Relaxed structures: Pbcn Mo2C(101) on P63/mmc Ti(10-10)

2 cells of Mo2C(101) on 6 of Ti(10-10), with [010] along [1-210]; the film is strained by −1.0% and −3.1% in the plane and +2.1% along its normal. The learned potential PET-MAD placed the film on the substrate, for up to three pairs of terminations. DFT then relaxed up to 6 Å on each side of the interface, with the rest of the substrate held and the rest of the film rigid, and the same atoms of each slab alone.

The interface (28 C, 56 Mo and 60 Ti atoms), relaxed in r2SCAN+rVV10:
144
Lattice="5.86 0 0 0 13.9125 0 0 0 38.4" pbc="T T F"
Ti 2.918 3.482 7.243
Ti 5.848 3.482 7.243
Ti 2.918 8.119 7.243
Ti 5.848 8.119 7.243
Ti 2.918 12.757 7.243
Ti 5.848 12.757 7.243
Ti 1.455 1.16 8.044
Ti 4.385 1.16 8.044
Ti 1.455 5.798 8.044
Ti 4.385 5.798 8.044
Ti 1.455 10.435 8.044
Ti 4.385 10.435 8.044
Ti 1.459 3.482 9.631
Ti 4.389 3.482 9.631
Ti 1.459 8.119 9.631
Ti 4.389 8.119 9.631
Ti 1.459 12.757 9.631
Ti 4.389 12.757 9.631
Ti 2.926 1.164 10.448
Ti 5.856 1.164 10.448
Ti 2.926 5.801 10.448
Ti 5.856 5.801 10.448
Ti 2.926 10.439 10.448
Ti 5.856 10.439 10.448
Ti 0 3.478 12.137
Ti 2.93 3.478 12.137
Ti 0 8.116 12.137
Ti 2.93 8.116 12.137
Ti 0 12.753 12.137
Ti 2.93 12.753 12.137
Ti 1.465 1.159 12.983
Ti 4.395 1.159 12.983
Ti 1.465 5.797 12.983
Ti 4.395 5.797 12.983
Ti 1.465 10.434 12.983
Ti 4.395 10.434 12.983
Ti 4.398 8.141 14.537
Ti 1.52 8.108 14.585
Ti 1.48 12.793 14.669
Ti 4.439 12.843 14.667
Ti 1.506 3.387 14.833
Ti 4.426 3.388 14.82
Ti 2.973 5.777 15.345
Ti 5.804 5.795 15.343
Ti 5.834 10.476 15.435
Ti 2.964 10.545 15.537
Ti 2.945 1.149 15.811
Ti 5.848 1.231 15.824
Ti 0.067 8.156 16.836
Ti 3.07 8.105 16.909
Ti 0.128 12.717 17.034
Ti 3.116 12.761 17.369
Ti 1.465 5.875 17.606
Ti 4.089 3.04 17.794
Ti 1.169 3.089 17.846
Ti 4.35 5.771 17.788
Ti 1.438 10.428 18.036
Ti 4.399 10.293 18.203
C 1.357 12.776 18.657
Ti 5.585 0.679 19.14
Mo 2.472 0.74 19.167
Ti 5.62 7.813 19.339
C 2.679 2.819 19.37
Mo 2.65 7.821 19.393
C 1.2 6.301 19.608
C 2.759 9.874 19.575
Mo 2.716 4.843 19.834
Mo 5.684 4.783 19.901
Mo 5.683 11.922 19.911
Mo 2.687 11.908 20.021
Mo 1.186 2.706 20.922
Mo 4.027 2.611 21.004
Mo 1.172 9.738 21.02
Mo 4.111 9.666 21.144
C 5.597 1.252 21.186
C 4.152 4.683 21.314
C 5.63 8.227 21.354
C 4.201 11.718 21.413
Mo 1.21 6.745 21.633
Mo 4.143 6.757 21.587
Mo 1.155 13.709 21.632
Mo 4.095 13.783 21.608
Mo 2.698 4.536 22.82
Mo 5.617 4.598 22.816
Mo 5.657 11.602 22.83
Mo 2.708 11.536 22.886
C 1.191 3.13 23.051
C 2.715 6.614 23.09
C 1.217 10.107 23.096
C 2.67 13.603 23.1
Mo 5.611 1.672 23.32
Mo 2.722 1.754 23.342
Mo 5.653 8.627 23.406
Mo 2.721 8.687 23.355
Mo 1.212 6.503 24.588
Mo 4.125 6.455 24.611
Mo 4.129 13.425 24.616
Mo 1.197 13.473 24.582
C 4.136 1.564 24.879
C 5.635 5.045 24.88
C 4.136 8.521 24.879
C 5.635 12.002 24.88
Mo 4.123 3.622 25.136
Mo 4.123 10.578 25.136
Mo 1.204 3.572 25.168
Mo 1.204 10.528 25.168
Mo 2.711 1.39 26.387
Mo 5.631 1.445 26.354
Mo 2.711 8.347 26.387
Mo 5.631 8.402 26.354
C 2.68 3.453 26.646
C 1.201 6.923 26.639
C 2.68 10.41 26.646
C 1.201 13.88 26.639
Mo 2.712 5.511 26.939
Mo 2.712 12.468 26.939
Mo 5.632 5.465 26.96
Mo 5.632 12.421 26.96
Mo 1.206 3.348 28.155
Mo 4.071 3.277 28.188
Mo 4.071 10.234 28.188
Mo 1.206 10.304 28.155
C 5.6 1.869 28.405
C 5.6 8.825 28.405
C 4.161 5.354 28.454
C 4.161 12.31 28.454
Mo 1.247 0.45 28.7
Mo 1.247 7.407 28.7
Mo 4.071 0.454 28.766
Mo 4.071 7.41 28.766
Mo 2.618 5.184 29.831
Mo 5.724 5.174 29.843
Mo 2.618 12.141 29.831
Mo 5.724 12.13 29.843
Mo 2.792 2.33 30.349
Mo 2.792 9.286 30.349
C 2.744 0.235 30.396
Mo 5.65 2.299 30.393
C 1.242 3.718 30.424
C 2.744 7.192 30.396
Mo 5.65 9.255 30.393
C 1.242 10.674 30.424
Mo 0.91 0.133 31.197
Mo 0.91 7.089 31.197

The strained slab of Pbcn Mo2C(101) alone (28 C and 56 Mo atoms), relaxed in r2SCAN+rVV10:
84
Lattice="5.86 0 0 0 13.9125 0 0 0 25.6" pbc="T T F"
C 1.345 6.209 6.856
C 1.345 13.165 6.856
Mo 2.713 0.703 7.1
C 2.754 2.742 7.089
Mo 2.713 7.659 7.1
C 2.754 9.699 7.089
Mo 2.743 4.737 7.442
Mo 2.743 11.694 7.442
Mo 5.798 4.959 7.58
Mo 5.798 11.915 7.58
Mo 1.201 2.706 8.563
Mo 4.163 2.657 8.648
Mo 4.163 9.614 8.648
Mo 1.201 9.662 8.563
C 5.648 1.258 8.766
C 5.648 8.214 8.766
C 4.166 4.736 8.859
C 4.166 11.692 8.859
Mo 1.245 6.785 8.994
Mo 1.245 13.741 8.994
Mo 4.186 6.817 9.061
Mo 4.186 13.773 9.061
Mo 5.625 4.572 10.338
Mo 5.625 11.528 10.338
Mo 2.728 4.58 10.36
Mo 2.728 11.536 10.36
C 1.239 3.13 10.601
C 2.719 6.645 10.566
C 1.239 10.087 10.601
C 2.719 13.601 10.566
Mo 2.769 1.732 10.863
Mo 5.676 1.661 10.914
Mo 5.676 8.618 10.914
Mo 2.769 8.689 10.863
Mo 4.132 6.437 12.139
Mo 1.228 6.497 12.084
Mo 4.132 13.393 12.139
Mo 1.228 13.453 12.084
C 4.163 1.545 12.392
C 5.662 5.026 12.393
C 4.163 8.501 12.392
C 5.662 11.982 12.393
Mo 4.15 3.603 12.649
Mo 4.15 10.559 12.649
Mo 1.231 3.553 12.681
Mo 1.231 10.509 12.681
Mo 2.738 1.371 13.9
Mo 5.657 1.426 13.867
Mo 2.738 8.327 13.9
Mo 5.657 8.382 13.867
C 2.707 3.434 14.159
C 1.228 6.904 14.152
C 2.707 10.39 14.159
C 1.228 13.86 14.152
Mo 5.659 5.445 14.473
Mo 2.739 5.492 14.451
Mo 2.739 12.448 14.451
Mo 5.659 12.401 14.473
Mo 1.233 3.329 15.668
Mo 4.098 3.258 15.701
Mo 4.098 10.214 15.701
Mo 1.233 10.285 15.668
C 5.627 1.85 15.918
C 5.627 8.806 15.918
C 4.188 5.334 15.967
C 4.188 12.29 15.967
Mo 1.274 0.431 16.213
Mo 1.274 7.387 16.213
Mo 4.098 0.434 16.279
Mo 4.098 7.391 16.279
Mo 2.645 5.165 17.343
Mo 2.645 12.121 17.343
Mo 5.751 5.155 17.356
Mo 5.751 12.111 17.356
C 2.77 0.216 17.909
Mo 2.818 2.31 17.863
Mo 5.677 2.28 17.906
C 1.269 3.698 17.937
C 2.77 7.172 17.909
Mo 5.677 9.236 17.906
Mo 2.818 9.267 17.863
C 1.269 10.655 17.937
Mo 0.937 0.114 18.71
Mo 0.937 7.07 18.71

The interface (28 C, 56 Mo and 60 Ti atoms), relaxed in r2SCAN+rVV10:
144
Lattice="5.86 0 0 0 13.9125 0 0 0 38.4" pbc="T T F"
Ti 2.918 3.482 7.433
Ti 5.848 3.482 7.433
Ti 2.918 8.119 7.433
Ti 5.848 8.119 7.433
Ti 2.918 12.757 7.433
Ti 5.848 12.757 7.433
Ti 1.455 1.16 8.234
Ti 4.385 1.16 8.234
Ti 1.455 5.798 8.234
Ti 4.385 5.798 8.234
Ti 1.455 10.435 8.234
Ti 4.385 10.435 8.234
Ti 1.459 3.482 9.821
Ti 4.389 3.482 9.821
Ti 1.459 8.119 9.821
Ti 4.389 8.119 9.821
Ti 1.459 12.757 9.821
Ti 4.389 12.757 9.821
Ti 2.926 1.164 10.638
Ti 5.856 1.164 10.638
Ti 2.926 5.801 10.638
Ti 5.856 5.801 10.638
Ti 2.926 10.439 10.638
Ti 5.856 10.439 10.638
Ti 0 3.478 12.327
Ti 2.93 3.478 12.327
Ti 0 8.116 12.327
Ti 2.93 8.116 12.327
Ti 0 12.753 12.327
Ti 2.93 12.753 12.327
Ti 1.465 1.159 13.173
Ti 4.395 1.159 13.173
Ti 1.465 5.797 13.173
Ti 4.395 5.797 13.173
Ti 1.465 10.434 13.173
Ti 4.395 10.434 13.173
Ti 1.454 3.382 14.822
Ti 4.344 3.36 14.755
Ti 1.528 8.152 14.835
Ti 4.415 8.166 14.799
Ti 1.461 12.775 14.898
Ti 4.442 12.775 14.953
Ti 5.794 5.778 15.537
Ti 2.957 5.778 15.554
Ti 5.843 10.442 15.815
Ti 2.936 10.495 15.88
Ti 5.799 1.172 15.992
Ti 2.891 1.035 16.072
Ti 2.953 3.623 17.099
Ti 5.782 3.71 17.142
Ti 0.141 8.033 17.206
Ti 3.114 8.013 17.262
Ti 0.425 12.738 17.448
Ti 3.408 12.621 17.892
Ti 1.475 5.724 18.013
Ti 4.355 5.696 18.337
Ti 1.382 2.058 18.542
Ti 1.506 10.164 18.496
Ti 4.36 1.929 18.599
Ti 4.51 9.938 18.654
C 1.573 12.393 19.111
Mo 5.778 0.133 19.835
Mo 5.756 7.484 19.768
Mo 2.773 7.408 19.9
Mo 2.723 0.216 20.01
C 2.837 2.317 20.018
C 2.852 9.466 19.975
C 1.29 5.899 20.073
Mo 2.808 4.382 20.248
Mo 5.771 4.352 20.205
Mo 5.787 11.55 20.372
Mo 2.809 11.452 20.526
Mo 1.322 2.264 21.501
Mo 1.316 9.263 21.491
Mo 4.229 2.201 21.572
Mo 4.243 9.214 21.563
C 4.29 4.277 21.724
C 5.755 0.793 21.807
C 5.738 7.775 21.845
C 4.328 11.253 21.913
Mo 4.237 6.325 22.017
Mo 1.324 6.293 22.1
Mo 1.293 13.232 22.214
Mo 4.237 13.319 22.154
Mo 2.862 4.109 23.302
Mo 5.747 4.179 23.292
Mo 5.798 11.135 23.329
Mo 2.86 11.075 23.399
C 1.333 2.722 23.573
C 2.84 6.175 23.566
C 1.35 9.651 23.58
C 2.811 13.147 23.637
Mo 2.842 1.312 23.885
Mo 5.763 1.251 23.904
Mo 2.835 8.233 23.861
Mo 5.772 8.191 23.908
Mo 4.257 6.017 25.116
Mo 1.338 6.074 25.086
Mo 1.338 13.03 25.086
Mo 4.257 12.974 25.116
C 4.271 1.116 25.381
C 5.77 4.597 25.382
C 4.271 8.072 25.381
C 5.77 11.553 25.382
Mo 4.258 3.174 25.638
Mo 4.258 10.13 25.638
Mo 1.339 3.124 25.67
Mo 1.339 10.08 25.67
Mo 2.855 0.931 26.894
Mo 5.76 1.003 26.867
Mo 2.855 7.888 26.894
Mo 5.76 7.959 26.867
C 2.817 2.993 27.143
C 2.817 9.95 27.143
C 1.336 6.494 27.183
C 1.336 13.45 27.183
Mo 2.824 5.05 27.408
Mo 5.756 5.032 27.439
Mo 2.824 12.006 27.408
Mo 5.756 11.988 27.439
Mo 4.233 2.818 28.686
Mo 1.361 2.907 28.672
Mo 4.233 9.774 28.686
Mo 1.361 9.863 28.672
C 5.771 1.403 28.937
C 4.253 4.882 28.92
C 5.771 8.36 28.937
C 4.253 11.838 28.92
Mo 4.253 6.931 29.152
Mo 4.253 13.887 29.152
Mo 1.329 6.869 29.271
Mo 1.329 13.825 29.271
Mo 0.002 4.643 30.218
Mo 0.002 11.599 30.218
Mo 2.745 4.812 30.353
Mo 2.745 11.768 30.353
Mo 2.925 1.856 30.802
Mo 5.743 1.99 30.846
C 2.879 6.811 30.766
Mo 2.925 8.812 30.802
Mo 5.743 8.946 30.846
C 2.879 13.767 30.766
C 1.433 3.316 31.021
C 1.433 10.272 31.021

The strained slab of Pbcn Mo2C(101) alone (28 C and 56 Mo atoms), relaxed in r2SCAN+rVV10:
84
Lattice="5.86 0 0 0 13.9125 0 0 0 25.6" pbc="T T F"
C 1.47 5.849 7.117
C 1.47 12.806 7.117
Mo 5.732 0.156 7.343
Mo 5.731 7.111 7.343
Mo 2.906 0.388 7.442
C 2.902 2.397 7.409
Mo 2.905 7.344 7.442
C 2.902 9.354 7.409
Mo 2.804 4.363 7.806
Mo 2.804 11.319 7.806
Mo 0.085 4.497 8.014
Mo 0.085 11.454 8.014
Mo 1.339 2.274 8.918
Mo 1.339 9.231 8.918
Mo 4.284 2.235 9.021
Mo 4.284 9.191 9.021
C 5.79 0.789 9.238
C 5.79 7.746 9.238
C 4.281 4.281 9.254
C 4.281 11.237 9.254
Mo 1.388 6.267 9.481
Mo 4.254 6.343 9.499
Mo 1.388 13.223 9.482
Mo 4.253 13.299 9.499
Mo 5.781 4.139 10.742
Mo 5.781 11.095 10.742
Mo 2.856 4.131 10.771
Mo 2.856 11.087 10.771
C 1.37 2.686 10.99
C 2.839 6.193 11.028
C 1.37 9.642 10.99
C 2.839 13.149 11.028
Mo 5.79 1.216 11.321
Mo 2.884 1.297 11.302
Mo 5.79 8.172 11.321
Mo 2.884 8.254 11.302
Mo 4.279 6.004 12.539
Mo 1.36 6.06 12.508
Mo 1.36 13.016 12.508
Mo 4.279 12.96 12.539
C 4.293 1.103 12.803
C 5.792 4.583 12.804
C 4.293 8.059 12.803
C 5.792 11.54 12.804
Mo 1.361 3.111 13.092
Mo 4.28 3.16 13.06
Mo 1.361 10.067 13.092
Mo 4.28 10.116 13.06
Mo 2.877 0.918 14.316
Mo 5.781 0.989 14.289
Mo 2.877 7.874 14.316
Mo 5.781 7.945 14.289
C 2.838 2.98 14.565
C 1.357 6.48 14.605
C 2.838 9.936 14.565
C 1.357 13.436 14.605
Mo 2.846 5.036 14.83
Mo 2.846 11.993 14.83
Mo 5.778 5.018 14.861
Mo 5.778 11.975 14.861
Mo 4.255 2.804 16.108
Mo 1.383 2.893 16.095
Mo 1.383 9.849 16.095
Mo 4.255 9.761 16.108
C 4.275 4.868 16.342
C 4.275 11.824 16.342
C 5.793 1.39 16.359
C 5.793 8.346 16.359
Mo 4.275 6.917 16.574
Mo 4.275 13.873 16.574
Mo 1.351 6.855 16.693
Mo 1.351 13.811 16.693
Mo 0.024 4.629 17.64
Mo 0.024 11.586 17.64
Mo 2.767 4.798 17.775
Mo 2.767 11.755 17.775
Mo 2.947 1.842 18.224
C 2.901 6.797 18.188
Mo 2.947 8.798 18.224
C 2.901 13.753 18.188
Mo 5.765 1.976 18.268
Mo 5.765 8.932 18.268
C 1.455 3.302 18.443
C 1.455 10.259 18.443

The interface (28 C, 56 Mo and 60 Ti atoms), relaxed in r2SCAN+rVV10:
144
Lattice="5.86 0 0 0 13.9125 0 0 0 38.4" pbc="T T F"
Ti 2.918 3.482 7.356
Ti 5.848 3.482 7.356
Ti 2.918 8.119 7.356
Ti 5.848 8.119 7.356
Ti 2.918 12.757 7.356
Ti 5.848 12.757 7.356
Ti 1.455 1.16 8.157
Ti 4.385 1.16 8.157
Ti 1.455 5.798 8.157
Ti 4.385 5.798 8.157
Ti 1.455 10.435 8.157
Ti 4.385 10.435 8.157
Ti 1.459 3.482 9.744
Ti 4.389 3.482 9.744
Ti 1.459 8.119 9.744
Ti 4.389 8.119 9.744
Ti 1.459 12.757 9.744
Ti 4.389 12.757 9.744
Ti 2.926 1.164 10.561
Ti 5.856 1.164 10.561
Ti 2.926 5.801 10.561
Ti 5.856 5.801 10.561
Ti 2.926 10.439 10.561
Ti 5.856 10.439 10.561
Ti 0 3.478 12.25
Ti 2.93 3.478 12.25
Ti 0 8.116 12.25
Ti 2.93 8.116 12.25
Ti 0 12.753 12.25
Ti 2.93 12.753 12.25
Ti 1.465 1.159 13.096
Ti 4.395 1.159 13.096
Ti 1.465 5.797 13.096
Ti 4.395 5.797 13.096
Ti 1.465 10.434 13.096
Ti 4.395 10.434 13.096
Ti 1.462 12.814 14.667
Ti 4.38 12.818 14.659
Ti 1.44 3.557 14.755
Ti 4.378 3.576 14.782
Ti 1.489 8.036 14.919
Ti 4.431 8.014 14.944
Ti 0.057 10.392 15.468
Ti 2.975 10.437 15.478
Ti 0.015 1.283 15.647
Ti 2.959 1.305 15.636
Ti 2.965 5.779 15.882
Ti 0.093 5.724 16.089
Ti 5.766 12.817 16.959
Ti 2.818 12.88 16.953
Ti 5.188 3.434 17.443
Ti 2.229 3.584 17.387
Ti 2.788 7.951 17.697
Ti 5.788 7.981 17.691
Ti 4.41 10.299 17.757
Ti 1.5 10.356 17.825
Ti 1.358 1.132 18.25
Ti 4.323 1.067 18.306
Ti 4.211 5.593 18.725
Mo 1.214 5.439 18.817
Ti 4.061 12.37 19.138
C 1.384 8.567 19.264
Mo 0.89 12.367 19.285
Mo 2.999 3.135 19.933
Mo 0.004 3.269 19.962
Mo 5.728 9.924 20.111
C 2.791 5.218 20.249
Mo 2.739 10.048 20.202
C 1.395 1.783 20.278
C 2.667 12.104 20.514
Mo 0.037 7.276 20.63
Mo 2.749 7.315 20.609
Mo 5.742 0.34 20.706
Mo 2.787 0.298 20.756
Mo 1.354 5.128 21.772
Mo 4.265 5.063 21.757
Mo 1.27 12.003 21.949
C 4.294 7.097 22.041
Mo 4.239 11.983 21.954
C 5.764 3.651 22.057
C 4.282 0.161 22.166
C 5.72 10.532 22.168
Mo 1.343 2.174 22.371
Mo 4.239 2.252 22.38
Mo 4.22 9.133 22.363
Mo 1.306 9.084 22.455
Mo 5.759 0.049 23.615
Mo 2.869 6.912 23.6
Mo 5.756 6.983 23.579
Mo 2.834 13.909 23.681
C 2.811 2.061 23.884
C 1.336 5.529 23.876
C 2.817 8.977 23.902
C 1.324 12.484 23.957
Mo 2.847 4.123 24.147
Mo 5.748 4.07 24.162
Mo 5.762 10.991 24.241
Mo 2.831 11.051 24.194
Mo 1.331 1.928 25.386
Mo 4.25 1.871 25.416
Mo 4.25 8.828 25.416
Mo 1.331 8.884 25.386
C 5.763 0.451 25.682
C 4.263 3.927 25.681
C 5.763 7.407 25.682
C 4.263 10.883 25.681
Mo 4.25 5.984 25.938
Mo 4.25 12.941 25.938
Mo 1.332 5.934 25.97
Mo 1.332 12.891 25.97
Mo 2.865 3.744 27.205
Mo 5.76 3.818 27.152
Mo 2.865 10.7 27.205
Mo 5.76 10.774 27.152
C 1.332 2.35 27.467
C 2.805 5.798 27.477
C 1.332 9.306 27.467
C 2.805 12.755 27.477
Mo 2.811 0.895 27.696
Mo 5.74 0.891 27.732
Mo 5.74 7.847 27.732
Mo 2.811 7.852 27.696
Mo 1.318 5.637 29.022
Mo 4.242 5.615 29.008
Mo 1.318 12.594 29.022
Mo 4.242 12.571 29.008
C 4.266 0.744 29.209
C 4.266 7.7 29.209
C 5.729 4.202 29.333
C 5.729 11.159 29.333
Mo 4.254 2.814 29.383
Mo 4.254 9.77 29.383
Mo 1.303 2.75 29.515
Mo 1.303 9.706 29.515
Mo 0.062 0.498 30.481
Mo 0.062 7.454 30.481
Mo 2.814 0.738 30.636
Mo 2.814 7.694 30.636
C 2.892 2.751 30.977
Mo 2.887 4.775 31.041
C 2.892 9.707 30.977
Mo 2.887 11.731 31.041
C 1.445 6.139 31.171
C 1.445 13.096 31.171

The strained slab of Pbcn Mo2C(101) alone (28 C and 56 Mo atoms), relaxed in r2SCAN+rVV10:
84
Lattice="5.86 0 0 0 13.9125 0 0 0 25.6" pbc="T T F"
Mo 0.927 5.434 6.882
Mo 0.927 12.39 6.882
C 1.381 1.861 7.559
C 1.381 8.817 7.559
Mo 5.763 3.265 7.679
C 2.806 5.365 7.681
Mo 5.763 10.222 7.679
C 2.806 12.321 7.681
Mo 2.901 3.256 7.763
Mo 2.901 10.212 7.763
Mo 0.066 0.4 8.323
Mo 2.738 0.418 8.277
Mo 0.066 7.356 8.323
Mo 2.738 7.374 8.277
Mo 4.217 5.147 9.3
Mo 4.216 12.104 9.301
Mo 1.341 5.154 9.378
Mo 1.341 12.111 9.378
C 4.294 0.249 9.64
C 4.294 7.206 9.64
C 5.725 3.709 9.678
C 5.725 10.666 9.678
Mo 1.325 2.24 9.947
Mo 4.203 2.338 9.894
Mo 1.325 9.196 9.947
Mo 4.202 9.295 9.894
Mo 5.746 0.127 11.135
Mo 5.746 7.083 11.135
Mo 2.844 0.092 11.152
Mo 2.843 7.048 11.152
C 2.812 2.15 11.436
C 2.812 9.107 11.436
C 1.341 5.634 11.456
C 1.341 12.59 11.456
Mo 2.856 4.219 11.706
Mo 5.759 4.166 11.737
Mo 5.759 11.123 11.737
Mo 2.856 11.175 11.706
Mo 1.335 2.026 12.926
Mo 1.335 8.982 12.926
Mo 4.255 1.97 12.956
Mo 4.255 8.926 12.956
C 5.767 0.549 13.222
C 4.268 4.025 13.221
C 5.767 7.506 13.222
C 4.268 10.981 13.221
Mo 1.336 6.033 13.51
Mo 4.255 6.082 13.478
Mo 1.336 12.989 13.51
Mo 4.255 13.039 13.478
Mo 2.87 3.842 14.745
Mo 5.765 3.916 14.692
Mo 2.87 10.799 14.745
Mo 5.765 10.872 14.692
C 1.336 2.448 15.007
C 2.81 5.897 15.016
C 1.336 9.404 15.007
C 2.81 12.853 15.016
Mo 2.816 0.993 15.236
Mo 2.816 7.95 15.236
Mo 5.745 0.989 15.272
Mo 5.745 7.945 15.272
Mo 4.247 5.713 16.547
Mo 4.247 12.669 16.547
Mo 1.322 5.736 16.562
Mo 1.322 12.692 16.562
C 4.271 0.842 16.748
C 4.271 7.798 16.748
Mo 4.259 2.912 16.923
C 5.734 4.301 16.873
Mo 4.259 9.868 16.923
C 5.734 11.257 16.873
Mo 1.307 2.848 17.055
Mo 1.307 9.804 17.055
Mo 0.067 0.596 18.021
Mo 0.067 7.552 18.021
Mo 2.819 0.836 18.176
Mo 2.819 7.792 18.176
C 2.896 2.849 18.517
C 2.896 9.805 18.517
Mo 2.892 4.873 18.58
Mo 2.892 11.829 18.58
C 1.449 6.238 18.711
C 1.449 13.194 18.711
